Relaxed point defects in HgCa3O6 (C2)

Each is one defect in a periodic cell, named by the atoms that it adds and removes. Nearby atoms may have rearranged, and its site needn't be the most stable one. Unless it was free, the lattice is the bulk crystal's, which may come from another functional.

O in place of one Ca atom (Ca23Hg8O49, charge -3, atomic moments summing to 0.8 μB), loosely relaxed in r2SCAN:
80
Lattice="6.535 -7.2451 -0.0626 6.535 7.2451 -0.0626 -0.7114 0 12.4472" pbc="T T T"
Ca 9.83 -1.928 -0.039
Ca 6.487 0.016 0.017
Ca 3.309 1.77 0.023
O 7.671 5.411 0.823
O 7.686 -5.478 0.885
O 4.451 -3.667 0.888
O 7.677 -1.797 0.88
O 4.378 -0.092 0.887
O 10.973 -0.027 0.866
O 7.75 1.813 0.905
O 4.607 3.556 0.933
O 3.381 3.425 1.723
O 7.058 -6.275 1.973
O 7.072 -2.621 1.961
O 3.718 -0.857 1.97
O 10.373 -0.826 1.973
O 7.146 1.058 2.049
O 10.363 2.83 1.951
O 7.141 4.638 1.985
Ca 8.186 -4.421 3.047
Ca 4.969 -2.502 3.042
Ca 8.215 -0.807 3.049
Ca 11.478 1.032 2.99
Ca 1.675 -0.807 3.135
Ca 8.255 2.854 3.06
Ca 4.986 4.607 3.113
O 6.024 -4.376 4.09
O 9.331 -2.586 4.116
O 2.93 -2.542 4.131
O 9.368 1.061 4.116
O 6.013 6.571 4.08
O 6.335 -1.139 4.293
O 2.3 1.049 4.349
O 6.83 3.819 4.617
O 5.477 3.78 5.17
Hg 6.169 -4.389 6.071
Hg 2.899 -2.589 6.112
Hg 9.454 -2.597 6.095
Hg 9.406 1.043 6.103
Hg 6.137 6.427 6.059
Hg 6.276 -0.959 6.246
Hg 2.743 1.012 6.257
Hg 5.715 1.862 6.329
O 6.284 -4.445 8.066
O 2.994 -2.638 8.107
O 9.529 -2.642 8.094
O 9.518 0.975 8.085
O 6.26 6.422 8.063
O 3.013 0.974 8.237
O 6.272 -0.885 8.25
O 6.283 2.76 8.274
Ca 10.67 -0.865 9.123
Ca 7.379 4.537 9.092
Ca 4.142 -4.477 9.162
Ca 7.423 -2.68 9.209
Ca 4.129 -0.878 9.225
Ca 0.87 0.934 9.223
Ca 7.372 0.949 9.228
Ca 4.172 2.76 9.229
O 5.275 -6.28 10.198
O 5.262 -2.724 10.244
O 8.602 2.749 10.203
O 5.277 4.592 10.244
O 1.964 -0.899 10.257
O 8.558 -0.879 10.266
O 5.227 0.885 10.314
O 2.007 2.725 10.282
O 4.673 -5.482 11.308
O 7.958 -3.695 11.315
O 4.665 -1.882 11.328
O 1.391 -0.037 11.336
O 7.929 3.554 11.258
O 4.663 5.452 11.3
O 7.921 -0.07 11.35
O 4.674 1.8 11.352
Ca 5.85 -3.653 12.343
Ca 9.098 1.764 12.31
Ca 5.856 3.597 12.333
Ca 5.827 7.216 12.329
Ca 2.541 -1.86 12.366

O in place of one Hg atom (Ca24Hg7O49, charge -2), loosely relaxed in r2SCAN:
80
Lattice="6.535 -7.2451 -0.0626 6.535 7.2451 -0.0626 -0.7114 0 12.4472" pbc="T T T"
Ca 6.513 3.61 -0.062
Ca 3.263 -1.827 -0.028
Ca 3.236 1.814 -0.023
O 7.666 -5.445 0.93
O 7.708 -1.776 0.9
O 10.954 -0.009 0.897
O 7.666 1.783 0.941
O 7.691 5.383 0.938
O 4.426 -3.651 0.951
O 4.403 -0.004 0.979
O 4.414 3.604 0.98
O 10.241 2.83 1.942
O 7.156 -6.359 1.986
O 7.102 -2.609 1.987
O 10.344 -0.824 1.986
O 7.061 0.981 2.044
O 7.06 4.602 2.042
O 3.821 -0.843 2.069
O 3.795 2.8 2.08
Ca 1.685 -0.842 3.15
Ca 8.212 -0.833 3.08
Ca 4.929 0.977 3.122
Ca 11.532 1.082 3.059
Ca 8.196 2.797 3.074
Ca 4.907 4.628 3.115
Ca 8.086 -4.456 3.174
Ca 4.992 -2.7 3.165
O 6.041 -4.422 3.946
O 9.322 1.027 4.132
O 2.792 -2.62 4.212
O 9.332 -2.593 4.168
O 6.095 -0.784 4.192
O 2.819 0.993 4.217
O 6.061 2.843 4.176
O 6.082 6.445 4.17
Hg 9.456 1.067 6.105
Hg 6.181 6.544 6.146
Hg 2.926 -2.579 6.186
Hg 9.384 -2.605 6.158
Hg 6.181 -0.873 6.181
Hg 2.864 1.092 6.197
Hg 6.168 2.868 6.152
O 6.911 -3.665 7.101
O 9.642 -2.531 8.133
O 9.523 1.064 8.091
O 6.28 2.884 8.132
O 6.282 6.499 8.129
O 6.221 -4.42 8.204
O 2.994 -2.549 8.169
O 6.234 -0.691 8.167
O 3.018 1.071 8.178
Ca 7.399 -2.627 9.078
Ca 4.149 -4.402 9.191
Ca 4.137 -0.781 9.233
Ca 10.688 -0.772 9.162
Ca 7.405 1.022 9.191
Ca 0.878 1.056 9.224
Ca 4.139 2.848 9.232
Ca 7.409 4.658 9.197
O 5.284 -6.229 10.244
O 8.546 -0.802 10.219
O 8.539 2.829 10.224
O 5.256 -2.617 10.274
O 2.003 -0.809 10.298
O 5.271 1.022 10.272
O 2.039 2.818 10.306
O 5.299 4.634 10.273
O 4.65 -5.444 11.342
O 7.914 -3.633 11.317
O 7.911 -0.001 11.307
O 7.909 3.612 11.328
O 4.64 -1.795 11.363
O 1.38 -0.007 11.388
O 4.643 1.81 11.372
O 4.654 5.428 11.357
Ca 9.079 -1.819 12.328
Ca 9.081 1.797 12.332
Ca 5.819 -3.62 12.377
Ca 5.803 -0.007 12.376
Ca 5.815 7.235 12.37

O in place of one Hg atom (Ca24Hg7O49, charge -4), loosely relaxed in r2SCAN:
80
Lattice="6.535 -7.2451 -0.0626 6.535 7.2451 -0.0626 -0.7114 0 12.4472" pbc="T T T"
Ca 3.296 -1.829 -0.022
O 7.701 -5.45 0.93
O 7.736 -1.796 0.893
O 10.985 0.003 0.895
O 7.703 1.799 0.909
O 7.731 5.425 0.892
O 4.472 -3.651 0.964
O 4.445 0.011 0.981
O 4.446 3.608 0.967
O 7.163 -6.351 1.987
O 7.121 -2.616 1.984
O 10.403 -0.831 1.987
O 7.144 0.935 1.989
O 3.776 2.815 2.045
O 10.299 2.82 1.961
O 7.118 4.621 1.994
O 3.883 -0.847 2.068
Ca 1.738 -0.845 3.146
Ca 8.252 -0.822 3.068
Ca 5.01 1.061 3.149
Ca 11.578 1.08 3.089
Ca 8.203 2.795 3.104
Ca 8.138 -4.457 3.169
Ca 5.035 -2.703 3.201
Ca 4.989 4.576 3.153
O 6.109 -4.425 3.987
O 6.195 2.862 4.005
O 9.344 -2.549 4.098
O 9.39 1.014 4.125
O 2.859 -2.61 4.207
O 6.137 -0.761 4.17
O 2.815 0.965 4.176
O 6.137 6.46 4.167
Hg 9.411 -2.56 6.107
Hg 9.48 1.074 6.107
Hg 5.204 2.879 6.136
Hg 2.939 -2.576 6.201
Hg 6.197 -0.731 6.166
Hg 2.9 1.043 6.191
Hg 6.198 6.499 6.16
O 5.704 -3.404 7.574
O 6.396 -4.592 8.147
O 9.455 -2.492 8.121
O 9.576 1.062 8.093
O 2.926 -2.523 8.182
O 6.262 -0.615 8.155
O 2.961 0.958 8.206
O 6.242 6.473 8.152
O 6.368 2.87 8.258
Ca 4.248 -4.386 9.083
Ca 7.33 -2.64 9.06
Ca 4.211 2.803 9.097
Ca 4.143 -0.823 9.198
Ca 10.645 -0.807 9.155
Ca 0.894 0.986 9.249
Ca 7.414 1.112 9.171
Ca 7.389 4.585 9.164
O 8.509 -0.825 10.224
O 5.26 -6.292 10.265
O 5.27 -2.589 10.288
O 2.001 -0.843 10.328
O 5.241 0.957 10.277
O 2.068 2.809 10.292
O 8.674 2.849 10.271
O 5.251 4.619 10.279
O 7.925 -3.643 11.301
O 7.943 0.021 11.319
O 7.942 3.601 11.335
O 4.713 -5.432 11.354
O 4.666 -1.819 11.408
O 1.413 0 11.412
O 4.675 1.81 11.362
O 4.65 5.437 11.375
Ca 9.096 -1.817 12.324
Ca 9.128 1.807 12.331
Ca 5.851 -3.627 12.375
Ca -0.7 -0.011 12.429
Ca 5.834 -0.006 12.361
Ca 2.567 1.819 12.4
Ca 5.831 3.615 12.366

O in place of one Hg atom (Ca24Hg7O49, charge -1, atomic moments summing to 0.9 μB), loosely relaxed in r2SCAN:
80
Lattice="6.535 -7.2451 -0.0626 6.535 7.2451 -0.0626 -0.7114 0 12.4472" pbc="T T T"
Ca 9.791 1.796 -0.095
Ca 3.275 -1.839 -0.018
Ca 3.233 1.818 -0.025
O 7.671 -5.434 0.936
O 7.701 -1.788 0.909
O 10.966 0.006 0.902
O 7.672 1.799 0.929
O 7.693 5.407 0.932
O 4.446 -3.656 0.966
O 4.406 -0.008 0.968
O 4.411 3.614 0.974
O 7.12 -6.296 2.016
O 7.101 -2.603 2.009
O 10.357 -0.788 2.004
O 7.068 1 2.035
O 10.288 2.823 1.975
O 7.07 4.616 2.033
O 3.832 -0.84 2.069
O 3.784 2.819 2.076
Ca 1.696 -0.815 3.141
Ca 8.223 -0.804 3.072
Ca 4.926 1.001 3.104
Ca 11.53 1.096 3.115
Ca 8.21 2.816 3.075
Ca 4.927 4.647 3.104
Ca 8.1 -4.427 3.196
Ca 4.993 -2.682 3.19
O 6.054 -4.391 4.099
O 9.33 1.048 4.141
O 2.797 -2.589 4.209
O 9.363 -2.558 4.151
O 6.101 -0.737 4.167
O 2.822 1.027 4.209
O 6.072 2.861 4.163
O 6.097 6.469 4.163
Hg 9.434 -2.547 6.137
Hg 6.186 -0.791 6.148
Hg 9.454 1.084 6.116
Hg 6.16 2.876 6.143
Hg 6.182 6.539 6.142
Hg 2.921 -2.578 6.182
Hg 2.871 1.08 6.191
O 6.965 -3.946 7.077
O 6.233 -4.487 8.112
O 9.567 -2.546 8.118
O 6.242 -0.752 8.14
O 9.525 1.069 8.104
O 6.253 2.857 8.127
O 6.267 6.484 8.129
O 2.989 -2.577 8.17
O 2.995 1.048 8.177
Ca 7.403 -2.588 9.135
Ca 4.085 -4.408 9.235
Ca 4.132 -0.801 9.22
Ca 10.675 -0.78 9.158
Ca 7.385 1.005 9.185
Ca 4.116 2.834 9.222
Ca 7.387 4.627 9.19
Ca 0.901 0.948 9.259
O 5.294 -6.206 10.229
O 5.273 -2.639 10.243
O 8.533 -0.81 10.218
O 8.518 2.805 10.23
O 2.006 -0.846 10.306
O 5.254 1.01 10.264
O 1.964 2.803 10.261
O 5.27 4.627 10.264
O 4.648 -5.441 11.337
O 7.921 -3.619 11.299
O 4.657 -1.825 11.335
O 7.908 -0.006 11.31
O 7.913 3.608 11.33
O 1.388 -0.028 11.391
O 4.625 1.81 11.355
O 4.653 5.442 11.35
Ca 9.085 -1.804 12.345
Ca 12.352 0.002 12.319
Ca 5.827 -3.619 12.38
Ca 5.8 -0.004 12.375
Ca 5.802 3.618 12.377

O in place of one Hg atom (Ca24Hg7O49, charge +1, atomic moments summing to 0.9 μB), loosely relaxed in r2SCAN:
80
Lattice="6.535 -7.2451 -0.0626 6.535 7.2451 -0.0626 -0.7114 0 12.4472" pbc="T T T"
Ca 6.547 -3.651 -0.053
Ca 9.808 -1.818 -0.069
Ca 9.805 1.797 -0.056
Ca 6.547 -7.228 -0.04
Ca 3.293 -1.845 0.009
Ca 6.534 -0.011 -0.043
Ca 3.272 1.805 -0.018
Ca 6.532 3.634 -0.042
O 10.978 -0.018 0.938
O 7.717 -5.444 0.984
O 4.451 -3.654 1.02
O 7.69 -1.87 1.008
O 4.448 -0.022 0.992
O 7.71 1.812 0.967
O 4.434 3.621 0.994
O 7.706 5.453 0.973
O 10.363 -0.831 2.029
O 7.062 -6.175 2.109
O 7.067 -2.664 2.111
O 3.831 -0.807 2.098
O 7.114 0.992 2.06
O 3.856 2.796 2.088
O 7.11 4.628 2.065
O 3.917 -4.446 2.162
Ca 8.311 -4.411 3.1
Ca 8.235 -0.804 3.119
Ca 11.47 0.936 3.084
Ca 4.99 1.01 3.141
Ca 8.248 2.823 3.11
Ca 4.987 4.621 3.143
Ca 4.946 -2.56 3.165
Ca 1.701 -0.787 3.17
O 2.84 -2.566 4.233
O 9.381 -2.581 4.169
O 6.114 -0.761 4.197
O 9.39 1.047 4.172
O 2.843 1.061 4.223
O 6.123 2.854 4.199
O 6.114 6.488 4.197
O 6.107 -4.4 4.513
O 6.295 -4.677 5.864
Hg 9.454 -2.537 6.147
Hg 9.442 1.079 6.149
Hg 2.897 -2.55 6.212
Hg 6.193 -0.742 6.174
Hg 2.927 1.062 6.198
Hg 6.172 2.875 6.179
Hg 6.189 6.484 6.173
O 5.832 -3.74 6.688
O 9.513 -2.548 8.13
O 9.514 1.078 8.131
O 2.951 -2.56 8.2
O 6.263 -0.768 8.162
O 2.972 1.053 8.183
O 6.226 2.858 8.163
O 6.26 6.502 8.158
Ca 7.453 -2.486 9.248
Ca 4.139 -0.808 9.225
Ca 10.68 -0.757 9.187
Ca 7.363 1.018 9.218
Ca 7.359 4.615 9.231
Ca 3.963 -4.383 9.287
Ca 0.954 0.856 9.324
Ca 4.105 2.832 9.251
O 8.392 -4.451 10.149
O 5.352 -6.096 10.167
O 5.312 -2.692 10.21
O 8.576 -0.763 10.273
O 5.237 0.992 10.297
O 8.468 2.787 10.29
O 5.241 4.634 10.293
O 2.03 -0.872 10.357
O 4.655 -5.458 11.326
O 7.953 -3.627 11.317
O 4.692 -1.888 11.314
O 1.411 -0.039 11.435
O 7.907 -0.019 11.372
O 4.636 1.817 11.383
O 7.922 3.623 11.388
O 4.672 5.481 11.382
